Relaxed surfaces of TiCd14Te16 (P-42m)

Miller indices refer to the conventional cell with roughly a = 6.5 Å, c = 25.6 Å. A slab's termination, or an adsorbate's site, needn't be the most stable one. Unless it was free, the lattice is the bulk crystal's, which may come from another functional.

A (001) slab (14 Cd, 16 Te and 1 Ti atoms), relaxed in r2SCAN+rVV10 with the first 20 atoms held:
31
Lattice="6.4894 0 0 0 6.4894 0 0 0 40.1788" pbc="T T F"
Te 1.61 1.61 12.268
Te 4.88 4.88 12.268
Cd 3.245 0 13.906
Cd 0 3.245 13.906
Te 4.866 1.623 15.545
Te 1.623 4.866 15.545
Cd 0 0 17.184
Cd 3.245 3.245 17.184
Te 1.623 1.623 18.823
Te 4.866 4.866 18.823
Cd 3.245 0 20.462
Cd 0 3.245 20.462
Te 4.88 1.61 22.101
Te 1.61 4.88 22.101
Cd 3.245 3.245 23.704
Cd 0 0 23.776
Te 1.641 1.641 25.377
Te 4.848 4.848 25.377
Cd 3.245 0 27.018
Cd 0 3.245 27.018
Cd 3.245 0 8.866
Te 5.097 1.869 8.921
Te 1.392 4.62 8.921
Cd 0 0 10.584
Cd 3.245 3.245 10.63
Te 4.847 1.662 28.693
Te 1.643 4.828 28.693
Ti 0 0 30.036
Cd 0 3.245 30.767
Te 1.693 1.259 31.498
Te 4.796 5.23 31.498

A (103) slab (56 Cd, 64 Te and 4 Ti atoms), relaxed in r2SCAN+rVV10 with the first 46 atoms held:
124
Lattice="12.9789 0 0 0 32.0653 0 0 0 25.0129" pbc="T T F"
Cd 0 19.907 10.743
Cd 6.489 19.907 10.743
Te 1.61 1.299 10.801
Te 8.099 1.299 10.801
Te 4.848 17.629 11.02
Te 11.338 17.629 11.02
Cd 3.245 31.098 11.126
Cd 9.734 31.098 11.126
Cd 0 15.36 11.352
Cd 6.489 15.36 11.352
Te 1.641 28.795 11.385
Te 8.131 28.795 11.385
Te 4.88 13.052 11.614
Te 11.369 13.052 11.614
Cd 3.245 26.494 11.692
Cd 9.734 26.494 11.692
Cd 0 10.757 11.918
Cd 6.489 10.757 11.918
Te 1.634 24.18 11.981
Te 8.123 24.18 11.981
Te 4.866 8.47 12.212
Te 11.356 8.47 12.212
Cd 0 6.183 12.506
Cd 6.489 6.183 12.506
Te 4.866 3.895 12.801
Te 11.356 3.895 12.801
Te 1.634 20.25 13.032
Te 8.123 20.25 13.032
Cd 0 1.608 13.095
Cd 6.489 1.608 13.095
Cd 3.245 17.937 13.321
Cd 9.734 17.937 13.321
Te 4.88 31.379 13.399
Te 11.369 31.379 13.399
Te 1.641 15.636 13.628
Te 8.131 15.636 13.628
Cd 0 29.071 13.661
Cd 6.489 29.071 13.661
Cd 3.245 13.333 13.886
Cd 9.734 13.333 13.886
Te 4.848 26.802 13.993
Te 11.338 26.802 13.993
Te 1.61 11.066 14.212
Te 8.099 11.066 14.212
Cd 0 24.524 14.27
Cd 6.489 24.524 14.27
Te 4.86 7.955 7.301
Te 11.046 7.737 7.533
Te 7.888 24.112 7.83
Te 1.398 24.16 7.826
Te 4.633 3.241 8.004
Te 11.094 3.235 8.041
Te 1.378 19.644 8.294
Te 7.88 19.574 8.315
Cd 5.885 5.702 8.358
Cd 12.97 9.266 8.455
Cd 12.45 5.545 8.61
Te 4.568 30.789 8.635
Te 11.057 30.788 8.635
Te 1.255 15.153 8.793
Te 7.838 15.002 8.898
Cd 9.129 21.929 9.002
Cd 2.635 21.987 9.018
Cd 5.925 1.089 9.099
Cd 12.415 1.077 9.112
Cd 2.67 17.479 9.332
Te 4.734 26.24 9.295
Te 11.215 26.248 9.293
Cd 9.142 17.374 9.351
Te 7.827 10.454 9.452
Cd 3.648 8.114 9.687
Cd 5.964 28.699 9.678
Cd 12.468 28.697 9.668
Te 1.906 10.518 9.8
Cd 2.801 13.221 9.827
Cd 9.139 12.8 9.939
Ti 6.45 24.3 9.915
Ti 12.938 24.313 9.913
Cd 9.549 8.322 9.977
Te 8.049 5.892 10.189
Te 1.67 5.988 10.233
Cd 3.268 3.625 10.414
Cd 9.72 3.645 10.481
Te 11.408 22.269 10.54
Te 4.915 22.264 10.562
Cd 3.23 8.721 14.531
Te 4.919 22.162 14.473
Te 11.405 22.167 14.451
Cd 9.757 8.74 14.599
Te 8.16 6.377 14.78
Te 1.559 6.473 14.824
Cd 3.06 4.044 15.036
Ti 6.449 20.117 15.099
Ti 12.94 20.131 15.098
Cd 2.649 31.63 15.074
Te 8.396 1.847 15.213
Cd 9.291 31.209 15.186
Cd 10.138 4.251 15.326
Cd 5.978 15.733 15.345
Cd 12.454 15.732 15.335
Te 1.338 1.911 15.561
Te 4.725 18.182 15.72
Te 11.223 18.191 15.718
Cd 9.16 26.952 15.681
Cd 2.652 27.056 15.662
Cd 5.926 11.288 15.901
Cd 12.415 11.276 15.914
Cd 9.125 22.444 15.995
Cd 2.64 22.502 16.011
Te 1.348 29.429 16.114
Te 7.744 29.278 16.22
Cd 5.96 6.82 16.402
Te 4.567 13.643 16.378
Te 11.058 13.642 16.378
Cd 6.481 3.099 16.558
Cd 12.375 6.664 16.655
Te 7.867 24.786 16.718
Te 1.39 24.856 16.698
Te 4.605 9.13 16.972
Te 11.122 9.124 17.009
Te 1.398 20.318 17.183
Te 7.888 20.27 17.186
Te 4.557 4.628 17.479
Te 11.349 4.41 17.712

A (110) slab (42 Cd, 48 Te and 3 Ti atoms), relaxed in r2SCAN+rVV10 with the first 31 atoms held:
93
Lattice="9.1774 0 0 0 25.4788 0 0 0 26.1987" pbc="T T F"
Te 4.589 1.242 11.949
Te 0 7.823 11.948
Te 4.589 20.932 11.939
Te 0 1.242 11.982
Cd 2.294 2.905 11.966
Cd 6.883 2.905 11.966
Te 4.589 7.823 11.983
Cd 2.294 9.462 11.966
Cd 6.883 9.462 11.966
Te 0 14.378 11.967
Te 4.589 14.378 11.964
Cd 2.294 16.017 11.966
Cd 6.883 16.017 11.966
Te 0 20.932 11.992
Cd 2.294 22.574 11.966
Cd 6.883 22.574 11.966
Ti 4.589 0 14.26
Te 2.268 4.547 14.26
Te 6.91 4.547 14.26
Cd 4.589 6.148 14.26
Cd 0 6.22 14.26
Te 2.293 11.101 14.26
Te 6.884 11.101 14.26
Cd 0 12.739 14.26
Cd 4.589 12.739 14.26
Te 2.312 17.656 14.26
Te 6.865 17.656 14.26
Cd 0 19.259 14.26
Cd 4.589 19.331 14.26
Te 2.278 24.237 14.26
Te 6.899 24.237 14.26
Te 4.589 1.263 6.62
Te 0 14.241 7.147
Te 4.589 14.249 7.149
Te 0 20.721 7.128
Te 0 7.684 7.162
Te 4.589 7.691 7.16
Te 4.589 20.81 7.161
Te 0 1.306 7.514
Cd 2.61 2.463 7.952
Cd 6.567 2.463 7.952
Cd 2.294 9.001 7.97
Cd 6.883 9.001 7.97
Cd 2.291 15.559 7.959
Cd 6.886 15.559 7.959
Cd 2.254 22.073 7.962
Cd 6.924 22.073 7.962
Cd 0 6.233 9.556
Cd 4.589 6.286 9.585
Cd 0 12.825 9.566
Cd 4.589 12.828 9.563
Cd 0 19.384 9.593
Cd 4.589 19.364 9.556
Te 2.319 4.59 9.713
Te 6.858 4.59 9.713
Te 2.295 11.158 9.711
Te 6.882 11.158 9.711
Te 2.291 17.704 9.711
Te 6.887 17.704 9.711
Te 2.382 24.256 9.674
Te 6.795 24.256 9.674
Ti 0 25.409 9.707
Te 0 1.22 16.067
Te 4.589 1.231 16.543
Cd 2.264 2.858 16.546
Cd 6.914 2.858 16.546
Te 0 14.435 16.517
Te 4.589 14.432 16.518
Te 0 21.002 16.514
Te 4.589 7.769 16.582
Te 0 7.857 16.551
Cd 2.323 9.509 16.644
Cd 6.854 9.509 16.644
Te 4.589 21.043 16.571
Cd 2.296 16.105 16.658
Cd 6.882 16.105 16.658
Cd 2.274 22.705 16.65
Cd 6.904 22.705 16.65
Cd 4.589 5.507 18.225
Cd 0 5.626 18.187
Cd 0 12.264 18.24
Cd 4.589 12.275 18.252
Cd 0 18.851 18.258
Cd 4.589 18.852 18.264
Ti 0 0.43 18.541
Te 2.082 24.502 18.812
Te 7.095 24.502 18.812
Te 2.247 4.221 19.015
Te 6.931 4.221 19.015
Te 2.297 10.952 19.051
Te 6.88 10.952 19.051
Te 2.293 17.533 19.068
Te 6.884 17.533 19.068

A (104) slab (42 Cd, 48 Te and 3 Ti atoms), relaxed in r2SCAN+rVV10 with the first 31 atoms held:
93
Lattice="6.4894 0 0 0 36.3727 0 0 0 26.5644" pbc="T T F"
Te 4.855 29.146 11.896
Cd 0 31.461 11.954
Te 4.848 33.755 12.003
Cd 0 36.048 11.996
Te 4.88 1.998 12.063
Cd 0 4.312 12.088
Te 4.866 6.617 12.121
Cd 0 8.924 12.154
Te 4.866 11.23 12.186
Cd 0 13.536 12.22
Te 4.88 15.85 12.244
Ti 0 27.11 12.154
Cd 0 18.172 12.312
Te 4.848 20.465 12.305
Cd 0 22.76 12.353
Te 4.855 25.074 12.412
Te 1.634 26.814 14.185
Cd 3.245 29.145 14.227
Te 1.641 31.467 14.249
Cd 3.245 33.783 14.32
Te 1.61 36.073 14.319
Cd 3.245 1.997 14.36
Te 1.623 4.303 14.393
Cd 3.245 6.608 14.427
Te 1.623 8.913 14.461
Cd 3.245 11.22 14.493
Te 1.61 13.517 14.535
Cd 3.245 15.806 14.534
Te 1.641 18.122 14.604
Cd 3.245 20.444 14.626
Te 1.634 22.775 14.669
Te 4.699 2.082 7.203
Te 4.725 6.691 7.271
Te 4.725 11.297 7.339
Te 4.71 15.895 7.397
Te 4.712 20.494 7.456
Te 4.61 25.072 7.526
Te 4.864 33.676 7.501
Te 4.896 29.704 7.613
Cd 6.032 4.393 8.034
Cd 6.037 9.001 8.112
Cd 5.931 36.19 8.119
Cd 6.035 13.6 8.179
Cd 6.029 18.181 8.236
Cd 5.986 22.784 8.327
Cd 5.902 27.248 8.557
Ti 5.522 31.652 9.094
Te 1.597 31.378 9.579
Cd 3.373 2.158 9.674
Cd 3.346 6.702 9.717
Cd 3.05 33.813 9.724
Te 1.676 36.211 9.749
Te 1.665 4.385 9.81
Cd 3.343 11.29 9.784
Te 1.675 8.971 9.88
Te 1.675 13.569 9.943
Cd 3.346 15.878 9.856
Cd 3.336 20.434 9.905
Te 1.656 18.158 10.009
Cd 3.287 25.03 10.01
Te 1.65 22.74 10.065
Te 1.669 27.422 10.153
Te 4.883 24.537 16.284
Te 4.92 29.135 16.473
Te 4.943 33.753 16.547
Te 4.934 1.988 16.609
Cd 0.036 26.772 16.635
Te 4.933 6.6 16.679
Te 4.936 11.219 16.741
Ti 6.434 22.41 16.702
Cd 0.075 31.419 16.661
Cd 0.09 4.31 16.81
Te 4.927 15.863 16.799
Cd 0.09 36.064 16.758
Cd 0.088 8.93 16.876
Cd 0.061 13.582 16.954
Te 4.797 20.388 16.981
Cd 0.151 18.189 17.07
Cd 2.666 24.536 17.941
Cd 2.776 29.14 18.225
Cd 2.793 33.74 18.304
Cd 2.801 1.989 18.379
Cd 2.796 6.596 18.445
Cd 2.795 11.205 18.498
Cd 2.751 15.831 18.581
Te 1.373 22.266 18.806
Te 1.509 26.841 18.998
Te 1.486 31.44 19.072
Te 1.502 4.264 19.224
Te 1.516 36.036 19.157
Te 1.502 8.869 19.289
Te 1.498 13.466 19.349
Te 1.757 18.245 19.282
